Relaxed structures from a DFT study of Sn at the Σ3 (111)[1-10] symmetric tilt grain boundary in bcc Mo

They can include metastable forms and reference structures, such as a clean host or a free molecule. Learned potentials proposed many of the starting structures, and made any amorphous part.

A periodic cell (119 Mo and 1 Sn atoms), relaxed in r2SCAN with the first 20 atoms held:
120
Lattice="8.9117 0 0 4.4559 7.7178 0 0 0 27.8113" pbc="T T T"
Mo 3.343 1.931 0.007
Mo 7.799 1.931 0.007
Mo 5.571 5.79 0.007
Mo 10.027 5.79 0.007
Mo 1.059 0.777 1.217
Mo 5.514 0.777 1.217
Mo 3.287 4.636 1.217
Mo 7.742 4.636 1.217
Mo 5.517 3.34 1.918
Mo 9.973 3.34 1.918
Mo 7.745 7.199 1.918
Mo 12.201 7.199 1.918
Mo 5.622 3.091 25.906
Mo 10.078 3.091 25.906
Mo 7.85 6.95 25.906
Mo 12.306 6.95 25.906
Mo 1.17 0.511 26.603
Mo 5.626 0.511 26.603
Mo 3.398 4.37 26.603
Mo 7.854 4.37 26.603
Mo 3.285 2.063 2.853
Mo 7.74 2.063 2.854
Mo 5.512 5.923 2.855
Mo 9.969 5.923 2.855
Mo 1.061 0.77 3.788
Mo 5.516 0.769 3.788
Mo 3.288 4.629 3.788
Mo 7.744 4.629 3.788
Mo 5.513 3.349 4.674
Mo 9.969 3.348 4.674
Mo 7.741 7.208 4.674
Mo 12.197 7.208 4.676
Mo 3.285 2.059 5.578
Mo 7.74 2.06 5.576
Mo 5.512 5.918 5.577
Mo 9.969 5.918 5.577
Mo 1.056 0.773 6.496
Mo 5.514 0.773 6.496
Mo 3.285 4.633 6.496
Mo 7.741 4.632 6.494
Mo 5.513 3.347 7.401
Mo 9.969 3.347 7.4
Mo 7.741 7.205 7.401
Mo 12.197 7.206 7.401
Mo 3.285 2.062 8.317
Mo 7.74 2.063 8.321
Mo 5.513 5.921 8.321
Mo 9.968 5.921 8.321
Mo 1.058 0.777 9.222
Mo 5.51 0.776 9.223
Mo 3.283 4.63 9.223
Mo 7.741 4.631 9.225
Mo 5.511 3.336 10.115
Mo 9.974 3.337 10.114
Mo 7.742 7.201 10.116
Mo 12.198 7.198 10.112
Mo 3.284 2.061 11.043
Mo 7.74 2.057 11.041
Mo 5.511 5.92 11.034
Mo 9.97 5.92 11.038
Mo 7.744 4.624 11.946
Mo 1.062 0.766 11.98
Mo 5.515 0.765 11.986
Mo 3.288 4.621 11.976
Mo 5.533 3.356 12.698
Mo 9.952 3.352 12.703
Mo 7.739 7.171 12.695
Mo 12.201 7.197 12.688
Mo 3.338 1.934 13.844
Mo 7.793 1.923 13.884
Mo 5.571 5.792 13.865
Mo 10.021 5.793 13.877
Mo 5.592 3.057 15.13
Mo 10.109 3.062 15.128
Mo 12.304 6.946 15.116
Mo 7.857 6.985 15.139
Mo 7.849 4.379 15.738
Mo 1.096 0.472 15.806
Mo 5.691 0.477 15.816
Mo 3.396 4.469 15.797
Sn 3.394 1.807 16.706
Mo 7.854 1.805 16.77
Mo 5.633 5.649 16.761
Mo 10.076 5.648 16.766
Mo 5.681 3.12 17.723
Mo 10.019 3.122 17.722
Mo 7.852 6.886 17.725
Mo 12.307 6.949 17.709
Mo 1.179 0.512 18.585
Mo 5.617 0.514 18.586
Mo 3.4 4.364 18.585
Mo 7.853 4.371 18.596
Mo 3.399 1.799 19.54
Mo 7.854 1.786 19.51
Mo 5.614 5.665 19.509
Mo 10.094 5.665 19.509
Mo 5.638 3.089 20.425
Mo 10.07 3.088 20.423
Mo 7.854 6.929 20.426
Mo 12.309 6.945 20.401
Mo 1.168 0.509 21.333
Mo 5.629 0.509 21.334
Mo 3.398 4.372 21.332
Mo 7.854 4.369 21.32
Mo 3.399 1.793 22.239
Mo 7.855 1.787 22.243
Mo 5.62 5.655 22.243
Mo 10.09 5.655 22.243
Mo 5.628 3.081 23.145
Mo 10.081 3.081 23.144
Mo 7.855 6.939 23.146
Mo 12.311 6.939 23.151
Mo 1.173 0.518 24.032
Mo 5.621 0.518 24.032
Mo 3.397 4.37 24.032
Mo 7.852 4.376 24.035
Mo 3.399 1.793 24.972
Mo 7.855 1.792 24.969
Mo 5.627 5.651 24.969
Mo 10.084 5.651 24.969

A slab (120 Mo and 1 Sn atoms), relaxed in r2SCAN with the first 20 atoms held:
121
Lattice="8.9117 0 0 4.4559 7.7178 0 0 0 39.11" pbc="T T F"
Mo 5.629 3.098 18.113
Mo 10.085 3.098 18.113
Mo 7.857 6.957 18.113
Mo 12.313 6.957 18.113
Mo 1.177 0.522 18.783
Mo 5.633 0.522 18.783
Mo 3.405 4.381 18.783
Mo 7.861 4.381 18.783
Mo 3.335 1.945 20.019
Mo 7.791 1.945 20.019
Mo 5.563 5.804 20.019
Mo 10.019 5.804 20.019
Mo 1.04 0.786 21.205
Mo 5.496 0.786 21.205
Mo 3.268 4.644 21.205
Mo 7.724 4.644 21.205
Mo 5.498 3.351 21.928
Mo 9.954 3.351 21.928
Mo 7.726 7.21 21.928
Mo 12.182 7.21 21.928
Mo 3.405 1.802 6.501
Mo 7.861 1.802 6.501
Mo 5.633 5.661 6.501
Mo 10.089 5.661 6.501
Mo 5.634 3.093 7.221
Mo 10.089 3.093 7.221
Mo 7.862 6.952 7.221
Mo 12.317 6.952 7.221
Mo 1.178 0.518 7.931
Mo 5.634 0.518 7.931
Mo 3.406 4.377 7.931
Mo 7.862 4.377 7.931
Mo 3.406 1.806 8.952
Mo 7.862 1.806 8.952
Mo 5.634 5.665 8.952
Mo 10.09 5.665 8.952
Mo 5.634 3.092 9.84
Mo 10.09 3.092 9.84
Mo 7.862 6.951 9.84
Mo 12.318 6.951 9.84
Mo 1.178 0.521 10.787
Mo 5.634 0.521 10.787
Mo 3.406 4.38 10.787
Mo 7.862 4.38 10.788
Mo 3.406 1.808 11.69
Mo 7.862 1.808 11.69
Mo 5.634 5.667 11.69
Mo 10.09 5.667 11.69
Mo 5.634 3.091 12.614
Mo 10.09 3.091 12.614
Mo 7.862 6.95 12.614
Mo 12.318 6.95 12.614
Mo 1.179 0.518 13.509
Mo 5.635 0.518 13.509
Mo 3.406 4.377 13.509
Mo 7.862 4.377 13.509
Mo 3.407 1.802 14.42
Mo 7.863 1.802 14.419
Mo 5.635 5.661 14.419
Mo 10.091 5.661 14.419
Mo 5.635 3.09 15.319
Mo 10.091 3.09 15.319
Mo 7.863 6.949 15.319
Mo 12.319 6.949 15.32
Mo 1.176 0.525 16.22
Mo 5.632 0.525 16.22
Mo 3.404 4.384 16.22
Mo 7.86 4.384 16.22
Mo 3.407 1.802 17.152
Mo 7.863 1.802 17.153
Mo 5.635 5.661 17.153
Mo 10.091 5.661 17.153
Mo 3.266 2.073 22.867
Mo 7.722 2.074 22.865
Mo 5.494 5.932 22.865
Mo 9.95 5.932 22.865
Mo 1.041 0.781 23.796
Mo 5.499 0.781 23.796
Mo 3.27 4.642 23.796
Mo 7.726 4.641 23.795
Mo 5.494 3.36 24.684
Mo 9.949 3.36 24.684
Mo 7.722 7.216 24.684
Mo 12.178 7.218 24.687
Mo 3.266 2.071 25.577
Mo 7.722 2.072 25.584
Mo 5.495 5.929 25.584
Mo 9.949 5.929 25.584
Mo 1.036 0.782 26.5
Mo 5.497 0.783 26.5
Mo 3.267 4.647 26.5
Mo 7.723 4.642 26.495
Mo 5.493 3.356 27.412
Mo 9.954 3.356 27.412
Mo 7.723 7.219 27.412
Mo 12.179 7.217 27.413
Mo 3.267 2.072 28.312
Mo 7.723 2.068 28.331
Mo 5.491 5.934 28.331
Mo 9.955 5.934 28.331
Mo 7.723 4.643 29.246
Mo 1.029 0.778 29.254
Mo 5.505 0.778 29.254
Mo 3.267 4.654 29.254
Mo 5.497 3.358 30.148
Mo 9.948 3.358 30.148
Mo 7.723 7.212 30.149
Mo 12.179 7.215 30.193
Mo 3.268 2.068 30.991
Mo 7.723 2.06 31.148
Mo 5.487 5.931 31.149
Mo 9.96 5.931 31.148
Mo 1.056 0.793 31.933
Mo 5.478 0.793 31.933
Mo 3.267 4.623 31.936
Mo 7.723 4.643 31.856
Mo 5.54 3.378 32.635
Mo 9.906 3.379 32.635
Mo 7.723 7.161 32.634
Mo 12.179 7.213 32.654
Sn 3.266 2.071 33.85

A slab (119 Mo and 1 Sn atoms), relaxed in r2SCAN with the first 20 atoms held:
120
Lattice="8.9117 0 0 4.4559 7.7178 0 0 0 39.11" pbc="T T F"
Mo 5.629 3.098 18.113
Mo 10.085 3.098 18.113
Mo 7.857 6.957 18.113
Mo 12.313 6.957 18.113
Mo 1.177 0.522 18.783
Mo 5.633 0.522 18.783
Mo 3.405 4.381 18.783
Mo 7.861 4.381 18.783
Mo 3.335 1.945 20.019
Mo 7.791 1.945 20.019
Mo 5.563 5.804 20.019
Mo 10.019 5.804 20.019
Mo 1.04 0.786 21.205
Mo 5.496 0.786 21.205
Mo 3.268 4.644 21.205
Mo 7.724 4.644 21.205
Mo 5.498 3.351 21.928
Mo 9.954 3.351 21.928
Mo 7.726 7.21 21.928
Mo 12.182 7.21 21.928
Mo 3.405 1.798 6.502
Mo 7.861 1.798 6.502
Mo 5.633 5.657 6.502
Mo 10.089 5.657 6.501
Mo 5.633 3.089 7.222
Mo 10.089 3.089 7.222
Mo 7.861 6.948 7.222
Mo 12.317 6.948 7.222
Mo 1.177 0.515 7.931
Mo 5.633 0.515 7.931
Mo 3.405 4.374 7.931
Mo 7.861 4.374 7.931
Mo 3.406 1.803 8.953
Mo 7.861 1.803 8.953
Mo 5.633 5.662 8.953
Mo 10.089 5.662 8.953
Mo 5.633 3.089 9.841
Mo 10.089 3.089 9.841
Mo 7.861 6.948 9.841
Mo 12.317 6.948 9.841
Mo 1.178 0.518 10.788
Mo 5.633 0.518 10.788
Mo 3.406 4.377 10.788
Mo 7.862 4.377 10.788
Mo 3.405 1.805 11.69
Mo 7.862 1.805 11.69
Mo 5.634 5.664 11.69
Mo 10.089 5.664 11.69
Mo 5.634 3.088 12.614
Mo 10.09 3.088 12.614
Mo 7.862 6.947 12.614
Mo 12.318 6.947 12.614
Mo 1.178 0.516 13.509
Mo 5.634 0.516 13.509
Mo 3.406 4.375 13.509
Mo 7.862 4.375 13.509
Mo 3.407 1.801 14.42
Mo 7.862 1.801 14.42
Mo 5.635 5.659 14.42
Mo 10.09 5.659 14.42
Mo 5.635 3.089 15.319
Mo 10.091 3.089 15.32
Mo 7.863 6.948 15.319
Mo 12.319 6.948 15.319
Mo 1.176 0.524 16.22
Mo 5.632 0.524 16.221
Mo 3.404 4.383 16.221
Mo 7.859 4.383 16.221
Mo 3.407 1.801 17.153
Mo 7.863 1.802 17.153
Mo 5.635 5.661 17.153
Mo 10.091 5.661 17.153
Mo 3.264 2.072 22.86
Mo 7.724 2.072 22.86
Mo 5.494 5.935 22.861
Mo 9.95 5.932 22.863
Mo 1.041 0.782 23.798
Mo 5.497 0.779 23.794
Mo 3.268 4.641 23.793
Mo 7.727 4.641 23.793
Mo 5.494 3.358 24.668
Mo 9.95 3.356 24.682
Mo 7.719 7.219 24.681
Mo 12.18 7.219 24.681
Mo 3.272 2.075 25.581
Mo 7.715 2.075 25.581
Mo 5.494 5.923 25.581
Mo 9.95 5.93 25.584
Mo 1.039 0.784 26.503
Mo 5.495 0.786 26.497
Mo 3.268 4.642 26.496
Mo 7.721 4.642 26.496
Mo 5.495 3.357 27.419
Mo 9.951 3.354 27.404
Mo 7.72 7.218 27.404
Mo 12.182 7.218 27.404
Mo 3.27 2.074 28.335
Mo 7.719 2.073 28.335
Mo 5.494 5.927 28.334
Mo 9.95 5.931 28.33
Mo 5.495 0.771 29.245
Mo 3.255 4.649 29.243
Mo 7.735 4.649 29.243
Mo 1.039 0.784 29.261
Mo 5.495 3.356 30.105
Mo 9.95 3.336 30.158
Mo 7.703 7.225 30.157
Mo 12.198 7.226 30.157
Mo 3.287 2.078 31.114
Mo 7.703 2.078 31.114
Mo 5.495 5.903 31.118
Mo 9.951 5.929 31.064
Mo 5.495 0.712 31.855
Mo 1.039 0.787 31.88
Mo 3.208 4.675 31.852
Mo 7.782 4.676 31.853
Mo 9.951 3.34 32.627
Mo 7.707 7.22 32.625
Mo 12.194 7.219 32.625
Sn 5.495 3.355 32.993

A slab (119 Mo and 1 Sn atoms), relaxed in r2SCAN with the first 20 atoms held:
120
Lattice="8.9117 0 0 4.4559 7.7178 0 0 0 39.11" pbc="T T F"
Mo 5.629 3.098 18.113
Mo 10.085 3.098 18.113
Mo 7.857 6.957 18.113
Mo 12.313 6.957 18.113
Mo 1.177 0.522 18.783
Mo 5.633 0.522 18.783
Mo 3.405 4.381 18.783
Mo 7.861 4.381 18.783
Mo 3.335 1.945 20.019
Mo 7.791 1.945 20.019
Mo 5.563 5.804 20.019
Mo 10.019 5.804 20.019
Mo 1.04 0.786 21.205
Mo 5.496 0.786 21.205
Mo 3.268 4.644 21.205
Mo 7.724 4.644 21.205
Mo 5.498 3.351 21.928
Mo 9.954 3.351 21.928
Mo 7.726 7.21 21.928
Mo 12.182 7.21 21.928
Mo 7.861 1.741 6.505
Mo 5.584 5.682 6.507
Mo 10.137 5.681 6.507
Mo 12.317 6.947 7.244
Mo 5.683 3.112 7.276
Mo 10.039 3.112 7.276
Mo 7.861 6.887 7.273
Mo 1.198 0.523 8.037
Mo 5.612 0.523 8.037
Mo 3.405 4.353 8.037
Mo 7.861 4.373 8.025
Mo 3.405 1.8 8.821
Mo 7.861 1.77 8.953
Mo 5.608 5.672 8.954
Mo 10.114 5.672 8.954
Mo 5.643 3.091 9.844
Mo 10.078 3.091 9.844
Mo 7.861 6.933 9.843
Mo 12.317 6.944 9.878
Mo 1.191 0.521 10.778
Mo 5.62 0.521 10.778
Mo 3.405 4.357 10.779
Mo 7.861 4.373 10.781
Mo 3.405 1.8 11.656
Mo 7.861 1.802 11.705
Mo 5.633 5.66 11.705
Mo 10.089 5.659 11.705
Mo 5.634 3.086 12.613
Mo 10.089 3.085 12.613
Mo 7.862 6.944 12.613
Mo 12.318 6.944 12.606
Mo 1.189 0.519 13.513
Mo 5.623 0.519 13.513
Mo 3.406 4.359 13.513
Mo 7.862 4.371 13.514
Mo 3.406 1.797 14.43
Mo 7.862 1.794 14.423
Mo 5.632 5.658 14.424
Mo 10.093 5.658 14.423
Mo 5.636 3.087 15.327
Mo 10.089 3.087 15.327
Mo 7.863 6.942 15.326
Mo 12.318 6.944 15.324
Mo 1.174 0.521 16.219
Mo 5.633 0.521 16.219
Mo 3.404 4.382 16.219
Mo 7.86 4.38 16.218
Mo 3.407 1.799 17.148
Mo 7.863 1.799 17.155
Mo 5.634 5.659 17.156
Mo 10.091 5.659 17.155
Mo 3.266 2.072 22.869
Mo 7.722 2.073 22.866
Mo 5.494 5.931 22.866
Mo 9.949 5.931 22.866
Mo 1.04 0.78 23.796
Mo 5.498 0.779 23.796
Mo 3.269 4.64 23.796
Mo 7.725 4.64 23.795
Mo 5.494 3.358 24.685
Mo 9.948 3.358 24.685
Mo 7.721 7.215 24.685
Mo 12.177 7.217 24.688
Mo 3.265 2.069 25.578
Mo 7.721 2.07 25.585
Mo 5.494 5.927 25.585
Mo 9.948 5.927 25.585
Mo 1.035 0.78 26.501
Mo 5.496 0.78 26.501
Mo 3.266 4.645 26.501
Mo 7.722 4.64 26.496
Mo 5.491 3.354 27.413
Mo 9.952 3.354 27.413
Mo 7.721 7.217 27.413
Mo 12.177 7.215 27.413
Mo 3.265 2.07 28.312
Mo 7.721 2.066 28.332
Mo 5.489 5.931 28.332
Mo 9.953 5.931 28.332
Mo 7.721 4.64 29.246
Mo 1.027 0.775 29.255
Mo 5.503 0.775 29.255
Mo 3.265 4.651 29.255
Mo 5.495 3.355 30.15
Mo 9.947 3.355 30.15
Mo 7.721 7.209 30.15
Mo 12.177 7.212 30.195
Mo 3.265 2.065 30.991
Mo 7.721 2.057 31.149
Mo 5.484 5.928 31.15
Mo 9.958 5.928 31.15
Mo 1.054 0.79 31.934
Mo 5.476 0.79 31.934
Mo 3.265 4.62 31.937
Mo 7.721 4.639 31.857
Mo 5.538 3.375 32.636
Mo 9.903 3.375 32.636
Mo 7.721 7.156 32.634
Mo 12.176 7.21 32.655
Sn 3.264 2.067 33.849

A slab (119 Mo and 1 Sn atoms), relaxed in r2SCAN with the first 20 atoms held:
120
Lattice="8.9117 0 0 4.4559 7.7178 0 0 0 39.11" pbc="T T F"
Mo 5.629 3.098 18.113
Mo 10.085 3.098 18.113
Mo 7.857 6.957 18.113
Mo 12.313 6.957 18.113
Mo 1.177 0.522 18.783
Mo 5.633 0.522 18.783
Mo 3.405 4.381 18.783
Mo 7.861 4.381 18.783
Mo 3.335 1.945 20.019
Mo 7.791 1.945 20.019
Mo 5.563 5.804 20.019
Mo 10.019 5.804 20.019
Mo 1.04 0.786 21.205
Mo 5.496 0.786 21.205
Mo 3.268 4.644 21.205
Mo 7.724 4.644 21.205
Mo 5.498 3.351 21.928
Mo 9.954 3.351 21.928
Mo 7.726 7.21 21.928
Mo 12.182 7.21 21.928
Sn 3.406 1.805 6.101
Mo 7.861 1.792 6.481
Mo 5.615 5.674 6.483
Mo 10.107 5.674 6.483
Mo 12.317 6.957 7.226
Mo 5.688 3.126 7.254
Mo 10.034 3.126 7.254
Mo 7.862 6.886 7.252
Mo 1.199 0.532 7.986
Mo 5.612 0.532 7.986
Mo 3.405 4.355 7.984
Mo 7.861 4.382 8.032
Mo 7.861 1.788 8.945
Mo 5.614 5.677 8.946
Mo 10.108 5.677 8.946
Mo 3.405 1.808 8.994
Mo 12.317 6.953 9.842
Mo 5.646 3.101 9.861
Mo 10.076 3.101 9.861
Mo 7.861 6.938 9.859
Mo 1.182 0.523 10.775
Mo 5.63 0.523 10.775
Mo 3.406 4.376 10.776
Mo 7.862 4.381 10.78
Mo 3.406 1.806 11.68
Mo 7.861 1.804 11.699
Mo 5.63 5.668 11.698
Mo 10.093 5.668 11.698
Mo 5.633 3.091 12.611
Mo 10.091 3.091 12.611
Mo 7.862 6.952 12.61
Mo 12.318 6.951 12.603
Mo 1.185 0.522 13.515
Mo 5.627 0.522 13.515
Mo 3.406 4.369 13.516
Mo 7.862 4.377 13.514
Mo 3.406 1.802 14.434
Mo 7.862 1.799 14.423
Mo 5.632 5.662 14.423
Mo 10.093 5.663 14.423
Mo 5.637 3.091 15.329
Mo 10.089 3.091 15.329
Mo 7.863 6.946 15.327
Mo 12.319 6.948 15.324
Mo 1.173 0.523 16.222
Mo 5.634 0.523 16.222
Mo 3.404 4.386 16.221
Mo 7.86 4.383 16.222
Mo 3.407 1.801 17.148
Mo 7.863 1.801 17.156
Mo 5.634 5.661 17.156
Mo 10.091 5.661 17.156
Mo 3.266 2.073 22.868
Mo 7.722 2.073 22.867
Mo 5.494 5.932 22.866
Mo 9.95 5.932 22.867
Mo 1.042 0.782 23.799
Mo 5.498 0.782 23.799
Mo 3.27 4.641 23.799
Mo 7.725 4.641 23.8
Mo 5.494 3.36 24.685
Mo 9.95 3.36 24.685
Mo 7.722 7.218 24.685
Mo 12.178 7.218 24.684
Mo 3.266 2.071 25.587
Mo 7.722 2.071 25.587
Mo 5.494 5.93 25.587
Mo 9.95 5.93 25.587
Mo 1.039 0.784 26.495
Mo 5.495 0.784 26.495
Mo 3.267 4.643 26.495
Mo 7.723 4.643 26.494
Mo 5.495 3.359 27.411
Mo 9.951 3.359 27.411
Mo 7.723 7.217 27.411
Mo 12.179 7.217 27.411
Mo 3.267 2.073 28.326
Mo 7.722 2.073 28.325
Mo 5.495 5.932 28.325
Mo 9.95 5.932 28.325
Mo 1.039 0.784 29.26
Mo 5.495 0.784 29.26
Mo 3.267 4.643 29.26
Mo 7.723 4.643 29.26
Mo 5.495 3.357 30.154
Mo 9.951 3.357 30.154
Mo 7.723 7.216 30.153
Mo 12.178 7.216 30.153
Mo 3.267 2.068 31.159
Mo 7.723 2.068 31.158
Mo 5.495 5.927 31.158
Mo 9.951 5.927 31.158
Mo 1.039 0.784 31.883
Mo 5.495 0.784 31.883
Mo 3.267 4.643 31.883
Mo 7.723 4.643 31.883
Mo 5.495 3.352 32.607
Mo 9.951 3.352 32.607
Mo 7.723 7.21 32.607
Mo 12.179 7.21 32.607
